Relaxed structures: I4/mcm W2B(211) on Fm-3m Au(100)

2 cells of W2B(211) on 8 of Au(100), with [11-3] along [010]; the film is strained by +1.5% and +0.3% in the plane and −0.3% along its normal. The learned potential PET-MAD placed the film on the substrate, for up to three pairs of terminations. DFT then relaxed up to 6 Å on each side of the interface, with the rest of the substrate held and the rest of the film rigid, and the same atoms of each slab alone.

The interface (48 Au, 24 B and 48 W atoms), relaxed in r2SCAN+rVV10:
120
Lattice="-5.8147 5.8147 0 -2.9074 -8.722 0 0 0 38.4" pbc="T T F"
Au -4.358 -4.367 7.194
Au -7.266 -1.46 7.194
Au -4.358 -1.46 7.194
Au -1.451 -1.46 7.194
Au -7.266 1.448 7.194
Au -4.358 1.448 7.194
Au -1.451 1.447 7.194
Au -4.358 4.355 7.194
Au -2.906 -5.822 9.231
Au -5.814 -2.915 9.231
Au -2.906 -2.915 9.231
Au -5.814 -0.007 9.231
Au -2.906 -0.007 9.231
Au -5.814 2.9 9.231
Au -2.906 2.9 9.231
Au -5.814 5.807 9.231
Au -4.354 -7.265 11.299
Au -7.262 -4.358 11.299
Au -4.354 -4.358 11.299
Au -7.262 -1.451 11.299
Au -4.354 -1.451 11.299
Au -1.447 -1.451 11.299
Au -7.262 1.457 11.299
Au -4.354 1.457 11.299
Au -2.941 -5.865 13.328
Au -5.816 -5.802 13.349
Au -2.913 -0.018 13.316
Au -5.809 5.81 13.349
Au -5.788 -2.875 13.39
Au -2.954 -2.905 13.371
Au -5.812 -0.047 13.406
Au -5.841 2.858 13.382
Au -1.618 -4.483 15.282
Au -7.281 -4.34 15.287
Au -4.343 -7.241 15.416
Au -1.547 -1.367 15.379
Au -4.24 1.264 15.398
Au -4.41 -4.328 15.541
Au -7.291 -1.558 15.554
Au -4.344 -1.5 15.654
Au -5.878 2.77 16.997
Au -3.175 3.05 17.43
Au -6.186 0.105 17.523
Au -3.233 -6.065 17.628
Au -2.574 0.028 17.599
Au -2.736 -3.143 17.705
Au -5.456 5.424 17.765
Au -5.588 -2.644 17.852
B -4.456 -3.76 19.511
W -7.595 -1.357 19.649
B -3.083 0.683 19.581
W -6.172 3 19.578
W -4.789 -6.093 19.893
W -6.781 -4.287 19.947
W -3.328 -1.644 19.871
W -5.306 0.135 20.046
W -2.33 -4.597 20.172
W -0.937 -0.224 20.236
B -4.097 2.09 20.224
B -5.524 -2.254 20.338
B -7.027 -0.257 21.625
B -5.567 4.082 21.592
W -4.425 -3.728 21.767
W -2.985 0.642 21.829
W -7.264 -2.643 22.02
W -3.459 -6.592 22.095
W -2.024 -2.22 22.067
W -5.811 1.743 22.056
W -4.857 -1.171 22.444
W -3.399 3.196 22.419
B -2.276 -4.587 22.522
B -0.828 -0.225 22.556
B -3.685 -2.713 23.79
B -2.235 1.667 23.808
W -6.93 -0.313 23.93
W -5.471 4.049 23.925
W -3.981 -5.061 24.229
W -2.532 -0.708 24.238
W -5.953 -3.181 24.318
W -4.498 1.179 24.331
W -3.018 -7.913 24.611
W -1.565 -3.552 24.611
B -4.783 -1.198 24.761
B -3.329 3.163 24.761
B -7.669 -3.617 25.992
B -6.216 0.744 25.992
W -3.624 -2.717 26.144
W -2.17 1.644 26.144
W -6.491 -1.62 26.435
W -5.038 2.741 26.435
W -2.665 -5.595 26.499
W -1.212 -1.234 26.499
W -5.527 -4.489 26.791
W -4.074 -0.128 26.791
B -2.92 -7.994 26.921
B -1.466 -3.634 26.921
B -4.402 -5.998 28.207
B -2.948 -1.637 28.207
W -7.573 -3.663 28.395
W -6.119 0.698 28.395
W -3.133 -4.033 28.651
W -5.216 -2.18 28.726
W -1.68 0.328 28.651
W -3.762 2.181 28.726
W -8.051 -1.064 28.913
W -6.597 3.297 28.913
B -5.419 -4.584 29.082
B -3.965 -0.223 29.082
W -4.294 -6.064 30.537
W -2.84 -1.703 30.537
W -5.722 -0.538 30.736
W -4.268 3.823 30.736
B -7.009 -2.456 30.796
B -5.556 1.905 30.796
W -1.948 -4.492 30.862
W -0.494 -0.131 30.862
W -4.849 -3.413 30.974
W -3.395 0.948 30.974
B -7.999 -1.011 31.204
B -6.545 3.35 31.204

The strained slab of I4/mcm W2B(211) alone (24 B and 48 W atoms), relaxed in r2SCAN+rVV10:
72
Lattice="-5.8147 5.8147 0 -2.9074 -8.722 0 0 0 25.6" pbc="T T F"
B -4.462 -3.853 6.949
B -3.008 0.508 6.949
W -7.649 -1.435 7.179
W -6.196 2.926 7.179
W -4.73 -6.178 7.31
B -5.489 -2.406 7.32
W -3.276 -1.817 7.31
B -4.035 1.955 7.32
W -6.744 -4.324 7.43
W -5.291 0.037 7.43
W -2.377 -4.645 7.622
W -0.923 -0.284 7.622
B -7.023 -0.338 9.049
B -5.57 4.023 9.049
W -4.471 -3.783 9.235
W -3.017 0.578 9.235
W -3.512 -6.633 9.519
W -7.289 -2.69 9.458
W -2.058 -2.272 9.519
W -5.836 1.671 9.458
W -4.89 -1.232 9.826
W -3.437 3.129 9.826
B -2.32 -4.634 9.971
B -0.867 -0.273 9.971
B -3.72 -2.755 11.225
B -2.266 1.606 11.225
W -6.963 -0.371 11.362
W -5.509 3.99 11.362
W -4.01 -5.127 11.662
W -2.557 -0.766 11.662
W -5.976 -3.252 11.761
W -4.522 1.109 11.761
W -3.047 -7.973 12.037
W -1.593 -3.612 12.037
B -4.811 -1.258 12.186
B -3.358 3.103 12.186
B -7.698 -3.677 13.418
B -6.244 0.684 13.418
W -3.653 -2.777 13.57
W -2.199 1.584 13.57
W -2.694 -5.655 13.925
W -6.52 -1.68 13.861
W -1.24 -1.294 13.925
W -5.066 2.681 13.861
W -5.556 -4.549 14.217
W -4.102 -0.188 14.217
B -2.948 -8.054 14.347
B -1.495 -3.693 14.347
B -4.43 -6.058 15.633
B -2.977 -1.697 15.633
W -7.601 -3.723 15.82
W -6.148 0.638 15.82
W -3.162 -4.093 16.077
W -1.708 0.268 16.077
W -5.244 -2.24 16.152
W -3.791 2.121 16.152
W -8.079 -1.124 16.339
W -6.626 3.237 16.339
B -5.447 -4.644 16.508
B -3.994 -0.283 16.508
W -4.322 -6.124 17.963
W -2.868 -1.763 17.963
B -7.038 -2.516 18.221
W -5.751 -0.598 18.162
B -5.584 1.845 18.221
W -4.297 3.763 18.162
W -1.977 -4.552 18.288
W -0.523 -0.191 18.288
W -4.878 -3.473 18.4
W -3.424 0.888 18.4
B -8.028 -1.071 18.63
B -6.574 3.29 18.63
